Relaxed point defects in SnB2O5 (P21/c)

Each is one defect in a periodic cell, named by the atoms that it adds and removes. Nearby atoms may have rearranged, and its site needn't be the most stable one. Unless it was free, the lattice is the bulk crystal's, which may come from another functional.

Sn in place of one O atom (B32O79Sn17, charge +5, atomic moments summing to 0.8 μB), loosely relaxed in r2SCAN:
128
Lattice="8.7572 -6.9674 -0.0062 -8.7572 -6.9674 0.0062 0.0845 -6.9674 -8.895" pbc="T T T"
O 1.053 -18.359 -8.741
O 5.458 -11.138 -8.7
Sn 0.286 -20.442 -8.623
B 2.522 -18.358 -8.569
O -3.314 -11.079 -8.607
O 1.118 -11.149 -8.638
O -2.759 -15.473 -8.382
O 1.504 -15.455 -8.396
O 5.97 -15.43 -8.424
O 1.589 -8.329 -8.383
B 2.162 -12.077 -8.198
B -2.287 -12.04 -8.219
B 6.453 -11.997 -8.187
O -2.929 -13.187 -7.573
O 1.503 -13.207 -7.508
O 5.852 -13.169 -7.537
B -2.312 -14.493 -7.391
B 2.067 -14.541 -7.381
B 6.403 -14.494 -7.407
Sn 0.006 -9.907 -7.37
Sn 4.535 -9.7 -7.398
Sn -0.015 -16.501 -7.318
O 3.506 -14.553 -7.333
O -5.196 -14.462 -7.323
O -0.878 -14.477 -7.308
Sn -4.242 -9.583 -7.287
O -0.871 -7.562 -7.317
O -1.364 -18.396 -7.221
O -5.789 -11.711 -7.223
O -1.322 -11.562 -7.175
O 3.1 -11.543 -7.18
B 2.292 -7.854 -7.244
O -2.953 -8.028 -6.16
O -2.981 -14.976 -6.132
O 1.392 -15.049 -6.139
O -7.83 -11.066 -6.079
O 1.515 -7.861 -6.1
Sn 4.354 -13.121 -5.961
B -6.39 -11.114 -6.001
O -3.426 -11.034 -5.996
O 0.977 -11.043 -5.993
O 5.335 -10.998 -6.013
Sn -4.309 -13.119 -5.906
Sn 0.021 -13.141 -5.944
B -2.003 -11.048 -5.907
B 2.414 -11.027 -5.945
B 6.755 -10.995 -5.949
O -5.787 -9.786 -5.876
O 2.97 -9.672 -5.864
O -1.396 -16.652 -5.754
O -1.393 -9.713 -5.816
Sn 0.034 -6.082 -5.702
B 2.38 -15.587 -5.162
B -2.041 -15.487 -5.112
B -1.998 -8.549 -5.131
B 2.437 -8.536 -5.046
O -5.894 -12.014 -4.94
O -1.476 -11.945 -4.906
O 2.892 -11.946 -4.926
O 7.263 -11.932 -4.943
O 3.433 -14.681 -4.769
O -0.98 -14.588 -4.718
O -0.941 -7.651 -4.704
O 3.491 -7.675 -4.668
O 1.047 -13.272 -4.162
O -3.324 -6.258 -4.192
O -3.305 -13.22 -4.12
O -7.157 -9.009 -3.988
O -2.843 -8.928 -4.01
O 1.09 -6.307 -4.033
O 1.624 -8.941 -3.932
O 5.968 -8.89 -3.934
B 2.1 -12.369 -3.782
B -2.277 -5.361 -3.777
B -2.27 -12.31 -3.744
B 2.153 -5.395 -3.703
O 1.486 -11.206 -3.075
O 5.897 -11.145 -3.13
Sn 0.114 -14.85 -3.035
O -2.889 -11.162 -3.038
B -2.365 -9.807 -2.967
O -0.919 -9.758 -2.966
B 6.495 -9.822 -2.963
Sn -4.29 -7.777 -2.971
O 1.518 -4.239 -3.015
B -6.658 -9.873 -2.927
O -5.241 -9.882 -2.852
B 2.112 -9.885 -2.934
O 7.922 -9.853 -2.869
Sn 0.065 -7.776 -2.866
Sn 4.471 -7.78 -2.881
O 3.055 -12.942 -2.826
O 3.525 -9.901 -2.772
O -1.299 -5.874 -2.754
O -1.278 -12.808 -2.705
O 3.102 -5.94 -2.691
Sn -0.071 -11.035 -1.691
O 1.348 -9.386 -1.694
O -7.334 -9.286 -1.696
O -3.011 -9.296 -1.721
O 5.823 -9.327 -1.699
O 1.033 -13.444 -1.561
Sn 4.542 -11.306 -1.606
O -3.418 -6.369 -1.623
O 5.375 -6.432 -1.557
B -1.99 -13.345 -1.525
Sn -4.428 -11.286 -1.546
B -6.245 -6.375 -1.54
B -1.999 -6.366 -1.501
O 0.971 -6.446 -1.513
Sn 0.009 -4.36 -1.536
B 2.396 -6.447 -1.421
O -5.661 -7.667 -1.287
O -1.397 -7.668 -1.31
O 3.002 -7.797 -1.237
O 7.485 -7.655 -1.24
B 6.727 -8.864 -0.653
B -6.348 -8.808 -0.715
B -2.066 -8.82 -0.688
B 2.226 -8.884 -0.625
O -5.755 -5.34 -0.62
O -1.559 -5.398 -0.502
O -1.474 -12.429 -0.429
O 2.886 -5.488 -0.45
O -1.001 -9.759 -0.303
O -0.983 -2.796 -0.264
O -5.432 -9.753 -0.209
O 3.082 -10.015 -0.066

Sn in place of one B atom (B31O80Sn17, charge +1), loosely relaxed in r2SCAN:
128
Lattice="8.7572 -6.9674 -0.0062 -8.7572 -6.9674 0.0062 0.0845 -6.9674 -8.895" pbc="T T T"
O 0.608 -17.998 -8.88
O 5.437 -11.124 -8.668
O 1.093 -11.163 -8.628
O -3.273 -11.079 -8.588
O 1.534 -15.447 -8.39
O 6 -15.407 -8.437
O -2.893 -15.333 -8.445
O 1.602 -8.489 -8.413
B 6.495 -12.017 -8.253
B 2.135 -12.073 -8.214
B -2.241 -12.003 -8.179
Sn -6.578 -11.736 -8.213
Sn -0.086 -16.505 -7.497
O 1.499 -13.215 -7.527
O 5.872 -13.168 -7.543
O -2.897 -13.138 -7.49
B -2.334 -14.471 -7.414
O -0.896 -14.476 -7.353
B 2.087 -14.542 -7.363
B 6.498 -14.478 -7.418
Sn 0.141 -9.672 -7.382
Sn 4.462 -9.654 -7.403
O -5.255 -14.557 -7.282
O 3.528 -14.53 -7.325
O -7.304 -13.318 -7.324
Sn -4.159 -9.554 -7.26
B 2.073 -7.651 -7.326
O -0.848 -7.505 -7.322
O -1.315 -18.429 -7.244
O -1.25 -11.518 -7.176
O 3.1 -11.546 -7.212
O -5.242 -11.616 -6.855
O 1.193 -17.95 -6.35
O -2.968 -15.005 -6.151
O -2.915 -8.032 -6.162
O 1.435 -15.021 -6.127
O 1.401 -8.219 -6.115
Sn 0.016 -13.105 -5.99
Sn 4.412 -13.108 -5.988
B 2.422 -11.066 -5.962
O 1 -11.044 -6.035
O 5.371 -10.995 -6.045
B 6.797 -11.016 -5.997
Sn -4.348 -13.233 -5.904
B -1.894 -10.965 -5.908
O -3.268 -10.851 -5.942
Sn -0.011 -6.265 -5.899
O -1.353 -16.662 -5.792
B -6.189 -11.007 -5.792
O 3.06 -9.772 -5.761
O -1.244 -9.667 -5.781
O -5.659 -9.694 -5.713
B -2.006 -15.498 -5.129
B 2.391 -15.521 -5.121
B 2.378 -8.657 -5.099
B -1.973 -8.561 -5.129
O 2.89 -12.009 -4.974
O 7.324 -11.957 -4.996
O -1.456 -11.923 -4.9
O 3.452 -14.619 -4.755
O -5.894 -11.949 -4.774
O -0.97 -14.593 -4.735
O 3.405 -7.695 -4.698
O -0.978 -7.642 -4.645
O -3.342 -13.217 -4.168
O 0.995 -13.242 -4.21
O -3.278 -6.26 -4.211
O 1.04 -6.328 -4.149
O -2.838 -8.949 -4.026
O 5.956 -8.875 -3.953
O -7.168 -8.953 -3.947
O 1.6 -8.988 -3.921
B 2.089 -12.401 -3.829
B -2.307 -12.306 -3.785
B -2.238 -5.341 -3.81
B 2.052 -5.408 -3.695
O 5.866 -11.135 -3.206
O 1.486 -11.232 -3.078
O -2.924 -11.171 -3.04
B -2.389 -9.819 -2.974
B 6.468 -9.827 -2.99
Sn -4.298 -7.758 -2.969
O 1.403 -4.258 -3.035
Sn 0.076 -14.778 -2.948
O 3.017 -13.022 -2.92
O -5.304 -9.967 -2.869
B -6.714 -9.9 -2.923
B 2.07 -9.906 -2.898
O -0.944 -9.828 -2.91
O 7.883 -9.843 -2.89
Sn 0.084 -7.821 -2.872
Sn 4.403 -7.805 -2.902
O -1.351 -12.857 -2.762
O 3.505 -9.908 -2.79
O -1.291 -5.789 -2.75
O 3.008 -5.978 -2.701
Sn -0.188 -11.336 -1.77
O -3.11 -9.247 -1.776
O 1.37 -9.368 -1.695
O 5.776 -9.398 -1.7
B -6.336 -6.451 -1.652
O 1.365 -2.405 -1.696
O 0.981 -13.402 -1.603
Sn 4.539 -11.241 -1.571
O 5.288 -6.445 -1.607
O -3.425 -6.302 -1.648
B -2.054 -13.384 -1.497
Sn -4.45 -11.283 -1.515
O 0.938 -6.484 -1.528
B -2.004 -6.312 -1.536
Sn -0.028 -4.275 -1.498
O -5.75 -7.749 -1.377
O 7.346 -7.71 -1.385
O -1.467 -7.635 -1.405
B 2.36 -6.46 -1.442
O 3.008 -7.777 -1.239
O -5.683 -5.473 -0.782
B -6.428 -8.865 -0.682
B 6.732 -8.848 -0.68
B -2.178 -8.748 -0.724
B 2.265 -8.884 -0.627
O -1.593 -12.433 -0.52
O 2.846 -5.493 -0.472
O -1.544 -5.409 -0.479
O -5.418 -9.792 -0.262
O -1.221 -9.671 -0.34
O -0.992 -2.784 -0.257
O 3.198 -9.917 -0.067

Sn in place of one B atom (B31O80Sn17, charge -1), loosely relaxed in r2SCAN:
128
Lattice="8.7572 -6.9674 -0.0062 -8.7572 -6.9674 0.0062 0.0845 -6.9674 -8.895" pbc="T T T"
O 1.123 -18.185 -8.697
O -3.249 -11.166 -8.669
O 5.372 -11.182 -8.708
O 1.069 -11.066 -8.735
O 1.627 -8.521 -8.46
O -2.73 -15.494 -8.386
O 5.987 -15.457 -8.38
O 1.754 -15.312 -8.393
B -6.581 -12.121 -8.28
B 2.093 -11.966 -8.254
B -2.228 -12.086 -8.219
B 6.486 -11.99 -8.246
O -7.173 -13.264 -7.614
O -2.902 -13.218 -7.559
O 1.427 -13.084 -7.614
O 5.981 -13.18 -7.531
Sn -4.183 -9.738 -7.454
B 2.143 -7.58 -7.472
Sn -0.016 -16.566 -7.433
B -2.29 -14.525 -7.359
B 6.495 -14.512 -7.374
B 2.189 -14.328 -7.406
Sn 0.077 -9.692 -7.432
Sn 4.419 -9.679 -7.444
O -1.494 -18.23 -7.298
O -5.191 -14.588 -7.34
O -0.86 -14.477 -7.293
O 3.599 -14.175 -7.335
O -5.593 -11.572 -7.289
O 2.989 -11.373 -7.259
O -0.82 -7.646 -7.321
O -1.291 -11.553 -7.203
O 1.451 -8.083 -6.167
O -2.95 -15.003 -6.12
O 1.624 -14.699 -6.087
O -2.91 -7.987 -6.1
Sn -4.39 -13.11 -5.978
O -3.39 -11.078 -6.035
B -1.963 -11.078 -5.95
O 0.941 -10.972 -6.028
B 2.376 -10.994 -5.968
O 5.238 -11.011 -6.049
B 6.708 -11.032 -5.96
Sn 0.079 -13.151 -5.943
Sn 4.506 -13.066 -5.897
Sn -6.842 -10.667 -5.92
O -5.389 -9.348 -5.868
O -8.404 -11.682 -5.807
O -1.404 -9.744 -5.82
Sn 0.054 -6.557 -5.822
O 3.024 -9.715 -5.748
O -1.46 -16.736 -5.608
B -2.03 -15.549 -5.087
B 2.543 -15.287 -5.143
B -2.029 -8.622 -5.101
B 2.402 -8.591 -5.107
O 7.027 -12.107 -5.04
O 2.836 -11.977 -4.988
O -1.468 -11.995 -4.935
O -5.845 -12.032 -4.827
O -0.93 -14.652 -4.703
O 3.419 -7.652 -4.715
O -0.962 -7.776 -4.579
O 3.44 -14.461 -4.521
O -3.339 -13.238 -4.186
O -7.106 -9.106 -4.193
O 1.029 -13.239 -4.103
O -2.844 -9.015 -3.98
O 1.585 -8.969 -3.962
O 1.117 -6.455 -4.007
O -3.352 -6.318 -4.036
O 5.926 -8.863 -3.892
B -2.28 -12.367 -3.775
B 2.094 -12.318 -3.769
B -2.324 -5.36 -3.771
B 2.121 -5.479 -3.707
O -2.908 -11.217 -3.067
O 1.446 -11.167 -3.084
O 5.805 -11.155 -3.108
O 1.449 -4.259 -3.087
B -6.672 -9.896 -3.014
B -2.313 -9.902 -2.954
Sn 0.039 -14.755 -2.902
O -5.261 -9.926 -2.907
O -0.89 -9.924 -2.877
B 2.074 -9.864 -2.936
O 3.491 -9.881 -2.861
O 7.848 -9.874 -2.874
B 6.412 -9.842 -2.93
Sn 4.434 -7.755 -2.93
O -1.332 -12.895 -2.751
O 3.06 -12.773 -2.756
Sn 0.132 -7.872 -2.796
Sn -4.236 -7.82 -2.845
O 3.08 -5.882 -2.678
O -1.318 -5.813 -2.737
O -7.38 -9.277 -1.838
O 5.748 -9.365 -1.676
O -3.01 -9.343 -1.721
O 1.397 -9.321 -1.68
O 0.96 -13.385 -1.583
Sn -4.434 -11.313 -1.568
Sn 4.352 -11.28 -1.556
O 5.324 -6.416 -1.58
Sn -0.055 -4.344 -1.582
B -2.016 -13.35 -1.487
Sn -0.005 -11.311 -1.525
B -6.365 -6.367 -1.547
O -3.42 -6.385 -1.533
B -1.998 -6.358 -1.499
O 0.951 -6.414 -1.502
O -5.759 -7.687 -1.4
O -1.42 -7.688 -1.38
O 3.022 -7.688 -1.352
B 2.376 -6.384 -1.438
O 7.352 -7.696 -1.31
B -2.05 -8.852 -0.699
B 6.697 -8.856 -0.677
B -6.425 -8.84 -0.749
B 2.384 -8.797 -0.634
O -1.535 -12.384 -0.508
O -5.845 -5.483 -0.531
O -1.491 -5.483 -0.466
O 2.842 -5.423 -0.474
O -5.392 -9.751 -0.377
O -0.978 -9.736 -0.379
O 3.402 -9.761 -0.281
O -1.033 -2.813 -0.3
